Relaxed surfaces of CoIn3 (P42/mnm)

Miller indices refer to the conventional cell with roughly a = 6.8 Å, c = 7.0 Å. A slab's termination, or an adsorbate's site, needn't be the most stable one. Unless it was free, the lattice is the bulk crystal's, which may come from another functional.

A (111) slab (12 Co and 36 In atoms), relaxed in r2SCAN+rVV10 with the first 16 atoms held:
48
Lattice="9.5861 0 0 4.793 8.5048 0 0 0 25.46" pbc="T T F"
In 9.586 2.728 11.129
In 7.19 4.654 11.332
In 11.983 4.654 11.332
In 4.793 6.58 11.535
In 3.314 1.81 12.293
In 6.272 1.81 12.293
Co 9.586 8.086 12.535
In 9.586 5.545 13.051
Co 8.13 3.303 13.312
Co 11.042 3.303 13.312
In 7.19 7.555 13.312
In 11.983 7.555 13.312
In 9.586 1.061 13.572
Co 4.793 7.025 14.089
In 3.314 4.796 14.331
In 6.272 4.796 14.331
In 4.793 5.462 6.995
In 7.078 7.289 7.194
In 12.094 7.289 7.194
In 4.793 0.037 7.637
In 8.1 4.554 8.387
In 11.072 4.554 8.387
Co 9.586 2.443 8.7
In 2.44 1.731 8.978
In 7.146 1.731 8.978
In 4.793 8.311 8.98
Co 6.213 6.02 9.411
Co 12.959 6.02 9.411
In 4.793 3.766 9.544
Co 4.793 1.204 10.031
In 8.051 7.552 10.371
In 11.121 7.552 10.371
In 9.586 8.402 15.06
In 2.452 2.01 15.281
In 7.134 2.01 15.281
In 9.586 3.871 15.48
Co 4.793 5.375 16.416
In 6.311 7.574 16.447
In 12.861 7.574 16.447
Co 3.481 0.633 17.106
Co 6.105 0.633 17.106
In 4.793 2.876 17.292
In 7.139 4.936 17.587
In 12.034 4.936 17.587
Co 9.586 4.137 17.909
In 9.586 6.89 17.865
In 1.569 2.039 18.19
In 8.017 2.039 18.19

A (111) slab (12 Co and 36 In atoms), relaxed in r2SCAN+rVV10 with the first 20 atoms held:
48
Lattice="9.5861 0 0 4.793 8.5048 0 0 0 26.6237" pbc="T T F"
In 9.586 2.728 11.129
In 7.19 4.654 11.332
In 11.983 4.654 11.332
In 4.793 6.58 11.535
In 3.314 1.81 12.293
In 6.272 1.81 12.293
Co 9.586 8.086 12.535
In 9.586 5.545 13.051
Co 8.13 3.303 13.312
Co 11.042 3.303 13.312
In 7.19 7.555 13.312
In 11.983 7.555 13.312
In 9.586 1.061 13.572
Co 4.793 7.025 14.089
In 3.314 4.796 14.331
In 6.272 4.796 14.331
In 4.793 0.027 15.089
In 2.397 1.952 15.292
In 7.19 1.952 15.292
In 9.586 3.878 15.494
In 4.793 6.1 7.146
In 7.73 7.511 7.221
In 11.443 7.511 7.221
In 8.066 4.544 8.377
In 11.106 4.544 8.377
Co 9.586 2.464 8.699
In 2.517 1.682 8.836
In 7.069 1.682 8.836
In 4.793 8.394 9.088
Co 6.229 6.039 9.425
Co 12.944 6.039 9.425
In 4.793 3.795 9.492
Co 4.793 1.284 10.179
In 8.074 7.608 10.333
In 11.098 7.608 10.333
Co 4.793 5.359 16.411
In 6.301 7.529 16.443
In 12.871 7.529 16.443
In 4.793 2.882 17.036
Co 3.378 0.609 17.183
Co 6.208 0.609 17.183
In 7.114 4.909 17.635
In 12.058 4.909 17.635
In 9.586 6.765 17.683
Co 9.586 4.128 17.922
In 1.545 2.049 18.266
In 8.041 2.049 18.266
In 4.793 0.816 19.344

A (001) slab (16 Co and 48 In atoms), relaxed in r2SCAN+rVV10 with the first 24 atoms held:
64
Lattice="6.7784 0 0 0 13.5568 0 0 0 28.3912" pbc="T T F"
In 3.389 0 12.49
Co 1.029 1.029 12.49
In 0 3.389 12.49
Co 5.749 5.749 12.49
In 3.389 6.778 12.49
Co 1.029 7.808 12.49
In 0 10.168 12.49
Co 5.749 12.527 12.49
In 5.733 1.046 14.196
In 1.046 5.733 14.196
In 5.733 7.824 14.196
In 1.046 12.511 14.196
In 2.344 2.344 14.298
In 4.435 4.435 14.298
In 2.344 9.122 14.298
In 4.435 11.213 14.298
In 3.389 0 16.003
Co 4.419 2.36 16.003
In 0 3.389 16.003
Co 2.36 4.419 16.003
In 3.389 6.778 16.003
Co 4.419 9.138 16.003
In 0 10.168 16.003
Co 2.36 11.197 16.003
In 2.389 2.242 7.346
In 2.389 9.02 7.346
In 4.542 4.395 7.354
In 4.542 11.173 7.354
In 0.587 6.187 7.763
In 0.587 12.966 7.763
In 0.012 3.13 8.662
In 3.639 6.77 8.665
In 0.012 9.908 8.662
In 3.639 13.548 8.665
Co 2.34 4.439 8.952
Co 2.34 11.218 8.952
Co 4.369 2.411 9.115
Co 4.369 9.189 9.115
In 2.301 2.313 10.635
In 4.466 4.477 10.636
In 2.301 9.091 10.635
In 4.466 11.255 10.636
In 5.759 1.019 10.743
In 5.759 7.797 10.743
In 1.097 5.681 10.827
In 1.097 12.459 10.827
In 2.357 2.356 17.711
In 4.422 4.421 17.711
In 2.357 9.135 17.711
In 4.422 11.2 17.711
In 5.678 1.1 17.883
In 1.095 5.683 17.879
In 5.678 7.879 17.883
In 1.095 12.461 17.879
Co 1.039 1.042 19.321
Co 5.736 5.739 19.321
Co 1.039 7.821 19.321
Co 5.736 12.517 19.321
In 3.389 0.002 19.778
In 6.776 3.389 19.778
In 3.389 6.78 19.778
In 6.776 10.168 19.778
In 0.008 6.77 21.282
In 0.008 13.549 21.282

A (100) slab (16 Co and 48 In atoms), relaxed in r2SCAN+rVV10:
64
Lattice="7.0256 0 0 0 13.5568 0 0 0 27.8968" pbc="T T F"
In 3.513 13.415 6.733
In 0 0.454 6.842
In 1.751 4.32 8.18
In 5.275 4.32 8.18
In 1.622 11.269 8.212
In 5.403 11.269 8.212
Co 0 2.497 8.358
Co 0 9.3 8.384
In 1.839 7.615 8.97
In 5.187 7.615 8.97
In 1.877 0.996 9.33
In 5.148 0.996 9.33
Co 3.513 5.659 9.524
Co 3.513 12.477 9.564
In 3.513 10.008 10.391
In 3.513 3.338 10.633
In 0 3.356 10.64
In 0 10.001 10.677
In 1.776 5.799 11.523
In 5.25 5.799 11.523
Co 3.513 7.748 11.538
Co 3.513 0.976 11.59
In 1.826 12.463 11.588
In 5.199 12.463 11.588
In 1.703 2.317 12.927
In 5.323 2.317 12.927
Co 0 4.443 12.922
In 1.766 9.112 12.911
In 5.259 9.112 12.911
Co 0 11.185 12.945
In 0 6.804 13.937
In 3.513 6.75 13.917
In 3.513 0.028 13.98
In 0 13.531 13.96
Co 0 2.335 14.975
In 1.703 4.462 14.97
In 5.323 4.462 14.97
Co 0 9.151 14.952
In 1.766 11.223 14.986
In 5.259 11.223 14.986
Co 3.513 5.802 16.307
In 1.826 7.872 16.309
In 5.199 7.872 16.309
In 1.776 0.979 16.374
In 5.25 0.979 16.374
Co 3.513 12.587 16.359
In 0 10.334 17.22
In 0 3.423 17.257
In 3.513 3.441 17.264
In 3.513 10.327 17.506
Co 3.513 7.858 18.332
Co 3.513 1.119 18.373
In 1.877 5.782 18.567
In 5.148 5.782 18.567
In 1.839 12.72 18.927
In 5.187 12.72 18.927
Co 0 4.281 19.539
Co 0 11.035 19.513
In 1.751 2.458 19.716
In 5.275 2.458 19.716
In 1.622 9.066 19.684
In 5.403 9.066 19.684
In 0 6.324 21.055
In 3.513 6.92 21.164

A (101) slab (12 Co and 36 In atoms), relaxed in r2SCAN+rVV10 with the first 16 atoms held:
48
Lattice="6.7784 0 0 0 9.7625 0 0 0 27.7787" pbc="T T F"
Co 2.36 3.418 12.048
Co 1.029 8.299 12.048
In 2.344 0.75 12.357
In 1.046 5.631 12.357
In 0 2.703 12.789
In 3.389 7.584 12.789
In 4.435 4.656 13.22
In 5.733 9.537 13.22
Co 4.419 1.988 13.53
Co 5.749 6.869 13.53
In 2.344 3.204 14.725
In 1.046 8.085 14.725
In 3.389 0.35 15.228
In 0 5.231 15.228
In 5.733 2.376 15.731
In 4.435 7.258 15.731
In 1.065 0.471 7.333
In 2.324 5.352 7.333
In 3.529 2.392 7.548
Co 1.101 3.067 7.499
In 6.638 7.274 7.548
Co 2.288 7.949 7.499
In 5.755 4.439 8.088
In 4.412 9.32 8.088
Co 5.823 1.787 8.618
Co 4.344 6.669 8.618
In 1.061 2.927 9.924
In 2.328 7.808 9.924
In 6.725 0.026 10.214
In 3.443 4.908 10.214
In 4.461 2.16 10.794
In 5.707 7.041 10.794
Co 1.017 3.57 16.907
Co 2.373 8.451 16.907
In 1.066 0.917 17.271
In 2.323 5.798 17.271
In 3.371 2.889 17.822
In 0.018 7.771 17.822
In 5.699 4.872 18.054
In 4.468 9.753 18.054
Co 5.794 2.191 18.377
Co 4.373 7.073 18.377
In 1.099 3.553 19.669
In 2.29 8.434 19.669
In 0.191 0.683 20.297
In 3.199 5.564 20.297
In 4.904 3.177 20.672
In 5.264 8.058 20.672

A (212) slab (20 Co and 60 In atoms), relaxed in r2SCAN+rVV10 with the first 24 atoms held:
80
Lattice="9.7625 0 0 -4.7065 14.4077 0 0 0 25.815" pbc="T T F"
In 3.204 7.306 10.933
In 0.75 0.126 11
Co 6.869 3.697 10.961
In 0.35 6.492 11.76
In 2.878 13.696 11.76
In -0.051 12.858 12.52
In 7.258 5.679 12.587
Co 3.592 9.288 12.559
In 8.085 2.149 12.789
Co -2.718 12.978 12.806
In 5.231 3.303 12.907
In 0.924 9.377 12.855
In -2.004 10.507 12.907
In 2.376 4.457 13.026
Co -1.289 8.036 13.009
In 4.831 11.637 12.96
In 3.204 0.928 13.228
In 5.806 8.156 13.295
Co 2.163 11.727 13.256
In 0.35 0.114 14.055
In 2.878 7.318 14.055
In -0.051 6.48 14.815
Co 3.592 2.91 14.854
In 2.551 13.708 14.882
In -2.289 11.877 7.123
In 2.215 4.247 7.914
In 2.664 8.876 7.911
In 4.642 11.141 7.912
In 0.145 1.957 8.139
In 5.548 7.63 8.079
In 2.413 0.165 8.218
In 7.023 2.721 8.167
In -0.151 9.983 8.151
Co -1.629 7.833 8.294
Co 2.125 11.363 8.361
Co 3.263 6.493 8.584
In 0.661 6.737 8.584
Co -2.907 9.951 8.719
In 3.206 13.707 8.663
In 7.578 5.517 9.082
In 0.267 12.947 9.1
In 4.72 4.818 9.935
Co 8.326 1.245 10.303
In -2.442 11.988 10.304
In 5.654 1.352 10.486
In 2.71 2.487 10.511
Co 1.993 4.975 10.549
In 5.115 9.656 10.537
In -0.269 3.654 10.593
In -1.746 8.528 10.599
Co -1.284 14.403 10.672
In 2.337 10.849 10.753
Co 7.042 6.656 15.135
In 3.402 10.165 15.076
In 0.939 2.975 15.187
In 0.615 11.399 15.247
In -2.351 12.43 15.197
Co 8.47 1.637 15.252
In 4.834 5.287 15.293
In 7.755 4.172 15.392
In 5.811 1.759 15.498
Co 2.167 5.344 15.617
In -1.547 9.044 15.603
In 2.866 0.972 16.587
In 5.483 8.085 16.755
Co -1.124 11.135 17.038
In 2.535 7.373 17.165
In 5.055 14.292 17.247
Co 7.096 0.233 17.296
In 3.388 3.774 17.469
Co 3.611 9.672 17.477
Co -2.42 13.132 17.505
In 0.543 4.803 17.718
In -1.726 6.639 17.652
In 8.474 2.474 17.813
In 5.987 10.924 17.767
In 3.074 12.154 17.844
In 0.16 13.298 17.812
In 0.969 9.889 17.882
In 5.524 1.952 18.47

A (112) slab (16 Co and 48 In atoms), relaxed in r2SCAN+rVV10 with the first 27 atoms held:
64
Lattice="9.5861 0 0 0 11.8849 0 0 0 25.172" pbc="T T F"
In 0 8.43 10.505
In 4.793 2.548 10.587
Co 0 10.998 10.864
In 1.479 1.295 11.379
In 8.107 1.295 11.379
In 2.397 4.297 11.42
In 7.19 4.297 11.42
In 2.397 10.239 11.42
In 7.19 10.239 11.42
In 3.314 7.298 11.461
In 6.272 7.298 11.461
Co 4.793 9.48 11.976
In 4.793 0.163 12.335
In 0 6.045 12.253
Co 3.337 2.364 12.837
Co 6.249 2.364 12.837
In 4.793 4.564 13.338
In 0 10.567 13.421
Co 4.793 7.132 13.697
In 3.314 9.314 14.212
In 6.272 9.314 14.212
In 2.397 0.431 14.253
In 7.19 0.431 14.253
In 1.479 3.432 14.295
In 8.107 3.432 14.295
In 2.397 6.373 14.253
In 7.19 6.373 14.253
In 4.793 0.648 7.484
Co 3.637 10.205 7.504
Co 5.949 10.205 7.504
In 0 6.543 7.607
In 2.296 2.266 8.221
In 7.29 2.266 8.221
Co 4.793 3.097 8.205
In 2.384 8.159 8.248
In 7.202 8.159 8.248
In 3.285 5.134 8.549
In 6.301 5.134 8.549
In 1.506 11.239 8.52
In 8.08 11.239 8.52
Co 0 1.476 9.226
In 0 4.062 9.433
In 4.793 9.763 9.567
Co 1.467 6.264 9.98
Co 8.119 6.264 9.98
Co 0 5.584 14.757
In 4.793 2.141 15.025
In 0 8.159 15.232
Co 1.448 10.359 15.649
Co 8.138 10.359 15.649
In 0 0.662 16.28
In 4.793 6.745 16.401
Co 0 3.254 16.457
In 1.516 5.396 17.051
In 8.07 5.396 17.051
In 3.262 11.464 17.13
In 6.324 11.464 17.13
In 2.419 8.366 17.219
In 7.167 8.366 17.219
Co 4.793 1.591 17.417
In 2.299 2.475 17.464
In 7.287 2.475 17.464
In 4.793 4.14 17.58
In 0 9.981 18.074

A (112) slab (32 Co and 96 In atoms), relaxed in r2SCAN+rVV10:
128
Lattice="11.8849 0 0 0 19.1722 0 0 0 25.6733" pbc="T T F"
In 0.609 4.793 7.536
In 6.566 9.634 7.523
In 6.566 19.124 7.523
Co 10.161 3.663 7.594
Co 10.161 5.923 7.594
In 2.257 2.299 8.129
In 2.257 7.287 8.129
In 2.253 11.89 8.141
In 2.253 16.868 8.141
In 8.095 2.442 8.245
Co 3.068 4.793 8.208
In 8.095 7.144 8.245
In 0.573 14.379 8.158
Co 3.125 14.379 8.283
In 8.244 11.967 8.39
In 8.244 16.792 8.39
In 11.203 1.514 8.494
In 5.105 3.297 8.544
In 5.105 6.29 8.544
In 11.203 8.073 8.494
In 11.214 11.083 8.553
In 5.136 12.851 8.581
In 5.136 15.907 8.581
In 11.214 17.675 8.553
Co 1.464 0.017 9.137
Co 1.464 9.569 9.137
In 9.8 14.379 9.219
In 4.06 -0.001 9.322
In 4.06 9.587 9.322
In 9.788 4.793 9.704
Co 6.252 1.481 9.947
Co 6.252 8.105 9.947
Co 6.237 11.001 10.006
Co 6.237 17.757 10.006
In 8.453 0.046 10.341
In 8.453 9.54 10.341
In 2.486 4.793 10.597
In 2.594 14.379 10.68
Co 11.029 -0.001 10.888
Co 11.029 9.587 10.888
In 1.29 1.538 11.226
In 1.29 8.048 11.226
In 1.299 11.116 11.259
In 10.242 12.005 11.317
In 10.242 16.753 11.317
In 1.299 17.643 11.259
In 4.244 2.349 11.373
In 4.244 7.237 11.373
In 4.247 11.852 11.431
In 7.315 12.863 11.38
In 7.315 15.895 11.38
In 4.247 16.907 11.431
In 10.195 2.347 11.454
In 7.28 3.283 11.498
In 7.28 6.303 11.498
In 10.195 7.239 11.454
Co 9.479 14.379 11.949
In 6.061 0.062 12.228
Co 9.461 4.793 12.154
In 6.061 9.524 12.228
In 0.162 14.379 12.399
In 0.143 4.793 12.469
Co 2.352 3.31 12.81
Co 2.352 6.276 12.81
Co 2.376 12.896 12.863
Co 2.376 15.862 12.863
In 4.584 14.379 13.205
In 4.566 4.793 13.274
In 10.551 9.648 13.445
In 10.551 19.11 13.445
Co 7.152 14.379 13.52
Co 7.133 4.793 13.725
In 0.48 2.266 14.242
In 0.48 7.321 14.242
In 6.418 11.934 14.219
In 9.333 12.869 14.175
In 9.333 15.889 14.175
In 6.418 16.825 14.219
In 9.297 3.277 14.293
In 9.297 6.309 14.293
In 0.484 11.935 14.301
In 0.484 16.824 14.301
In 3.428 1.53 14.414
In 6.37 2.419 14.356
In 6.37 7.167 14.356
In 3.428 8.057 14.414
In 3.437 11.125 14.447
In 3.437 17.634 14.447
Co 5.583 0.001 14.785
Co 5.583 9.585 14.785
In 2.133 4.793 14.993
In 2.241 14.379 15.077
In 8.16 9.632 15.332
In 8.16 19.126 15.332
Co 10.375 1.415 15.668
Co 10.375 8.171 15.668
Co 10.36 11.068 15.727
Co 10.36 17.691 15.727
In 6.825 14.379 15.969
In 0.668 0.001 16.352
In 0.668 9.585 16.352
In 6.812 4.793 16.454
Co 3.264 9.603 16.537
Co 3.264 19.155 16.537
In 5.398 1.497 17.12
In 11.476 3.265 17.092
In 11.476 6.321 17.092
In 5.398 8.089 17.12
In 11.507 12.883 17.129
In 11.507 15.876 17.129
In 5.409 11.1 17.18
In 5.409 17.659 17.18
In 8.369 2.381 17.283
In 8.369 7.205 17.283
Co 1.602 4.793 17.39
In 8.518 12.029 17.429
In 8.518 16.73 17.429
In 2.474 2.304 17.532
In 4.154 4.793 17.515
In 2.474 7.282 17.532
In 2.47 11.885 17.544
Co 1.659 14.379 17.465
In 2.47 16.873 17.544
Co 6.451 13.249 18.079
In 4.119 14.379 18.137
Co 6.451 15.509 18.079
In 10.046 0.048 18.151
In 10.046 9.538 18.151
